Relaxed crystal structures

Th2RuSi3 (Imm2), relaxed in r2SCAN:
{"group": "Imm2", "cell": {"a": 4.06, "b": 4.228, "c": 14.382}, "sites": [["Th", "2a", 0, 0, 0], ["Th", "2b", 0, 0.5, 0.245], ["Ru", "2a", 0, 0, 0.5817], ["Si", "2a", 0, 0, 0.418], ["Si", "2b", 0, 0.5, 0.6646], ["Si", "2b", 0, 0.5, 0.8295]]}

ThRu2 (Fd-3m), no spin, relaxed in r2SCAN:
{"group": "Fd-3m", "origin": 2, "cell": {"a": 7.634}, "sites": [["Th", "8a", 0.125, 0.125, 0.125], ["Ru", "16d", 0.5, 0.5, 0.5]]}

ThRuSi2 (P21/m), relaxed in r2SCAN:
{"group": "P2_1/m", "cell": {"a": 4.429, "b": 4.152, "c": 8.278, "beta": 102.6}, "sites": [["Th", "2e", 0.0913, 0.25, 0.2007], ["Ru", "2e", 0.3842, 0.25, 0.6138], ["Si", "2e", 0.4572, 0.25, 0.9118], ["Si", "2e", 0.8311, 0.25, 0.5066]]}
